Relaxed surfaces of Rb4OCs2 (I4/mmm)

Miller indices refer to the conventional cell with roughly a = 5.8 Å, c = 28.7 Å. A slab's termination, or an adsorbate's site, needn't be the most stable one. Unless it was free, the lattice is the bulk crystal's, which may come from another functional.

A (110) slab (8 Cs, 4 O and 16 Rb atoms), relaxed in r2SCAN with the first 12 atoms held:
28
Lattice="8.3051 0 0 -4.1525 14.2405 0 0 0 32.9902" pbc="T T F"
O 4.153 0 14.419
Cs 4.153 2.722 14.419
Rb 0 5.684 14.419
Rb 4.153 8.557 14.419
Cs 0 11.519 14.419
Rb 2.076 0 16.495
Rb 6.229 0 16.495
O 0 0 18.571
Cs 0 2.722 18.571
Rb 4.153 5.684 18.571
Rb 0 8.557 18.571
Cs 4.153 11.519 18.571
Rb 2.464 0 8.844
Cs -0.593 2.4 9.58
Cs 3.559 11.841 9.58
O 0.239 0 10.328
Rb 3.664 5.56 10.361
Rb -0.489 8.681 10.361
Rb 6.171 0 12.346
Rb 1.831 0 12.54
Rb 5.984 0 20.451
Rb 2.019 0 20.644
Rb -0.489 5.56 22.629
Rb 3.664 8.681 22.629
O 4.391 0 22.662
Cs 3.559 2.4 23.41
Cs -0.593 11.841 23.41
Rb 6.617 0 24.147

A (110) slab (8 Cs, 4 O and 16 Rb atoms), relaxed in r2SCAN with the first 14 atoms held:
28
Lattice="8.3051 0 0 -4.1525 14.2405 0 0 0 30.9139" pbc="T T F"
Rb 2.076 0 12.343
Rb 6.229 0 12.343
O 4.153 0 14.419
Cs 4.153 2.722 14.419
Rb 0 5.684 14.419
Rb 4.153 8.557 14.419
Cs 0 11.519 14.419
Rb 2.076 0 16.495
Rb 6.229 0 16.495
O 0 0 18.571
Cs 0 2.722 18.571
Rb 4.153 5.684 18.571
Rb 0 8.557 18.571
Cs 4.153 11.519 18.571
Rb 2.017 0 8.324
Rb 6.288 0 8.324
O 0 0 10.089
Rb 4.153 5.576 10.245
Rb 0 8.664 10.245
Cs 0 2.806 10.258
Cs 4.153 11.434 10.258
Rb 2.081 0 20.721
Rb 6.224 0 20.721
O 4.153 0 22.38
Rb 0 5.719 22.554
Rb 4.153 8.521 22.554
Cs 4.153 2.276 23.564
Cs 0 11.965 23.564

A (103) slab (6 Cs, 3 O and 12 Rb atoms), relaxed in r2SCAN with the first 7 atoms held:
21
Lattice="5.8726 0 0 -2.9363 16.7448 0 0 0 30.2976" pbc="T T F"
Rb 2.936 15.2 13.184
Cs 2.936 11.341 14.25
Rb 0 7.277 15.189
Rb 0 13.655 15.681
O 2.936 13.655 15.681
Rb 2.936 3.289 16.174
Cs 2.936 15.97 17.113
Rb 0 2.169 8.664
Cs 2.936 14.922 9.07
Rb 0 10.679 10.308
O 0 0.349 10.704
Rb 2.936 6.425 10.843
Rb 2.936 0.253 10.906
Cs 0 2.439 12.497
Rb 2.936 12.117 18.231
Cs 2.936 7.665 19.574
Rb 0 10.275 19.957
O 2.936 10.233 20.208
Rb 0 3.293 20.338
Rb 0 15.832 21.313
Cs 2.936 11.361 22.531

A (001) slab (2 Cs, 1 O and 4 Rb atoms), relaxed in r2SCAN with the first atom held:
7
Lattice="5.8726 0 0 0 5.8726 0 0 0 27.6585" pbc="T T F"
Cs 0 0 14.025
Rb 0 0 8.096
Rb 2.936 2.936 11.016
Rb 2.936 0 16.7
Rb 0 2.936 16.7
O 0 0 16.784
Cs 0 0 19.474

A (105) slab (8 Cs, 4 O and 16 Rb atoms), relaxed in r2SCAN with the first 9 atoms held:
28
Lattice="5.8726 0 0 -2.9363 20.4533 0 0 0 32.744" pbc="T T F"
Rb 0 7.807 14.332
O 2.936 7.807 14.332
Cs 2.936 9.702 16.286
Rb 2.936 5.7 16.376
Rb 0 13.872 16.368
Rb 2.936 17.98 16.385
Cs 2.936 1.697 16.467
Rb 0 3.592 18.421
O 2.936 3.592 18.421
Cs 2.936 11.476 8.163
Rb 0 6.755 8.336
Rb 2.936 2.377 8.442
O 2.936 12.125 10.664
Rb 0 12.04 10.867
Cs 2.936 14.456 11.9
Rb 0 18.592 12.123
Rb 2.936 9.912 12.238
Rb 0 2.038 12.43
Cs 2.936 5.971 12.363
Cs 0 17.865 20.239
Rb 2.936 1.393 20.336
Rb 0 9.691 20.3
Cs 2.936 5.368 20.483
Rb 2.936 13.762 20.908
Rb 2.936 19.651 22.234
O 0 19.6 22.411
Rb 0 17.449 24.1
Cs 2.936 1.029 24.349
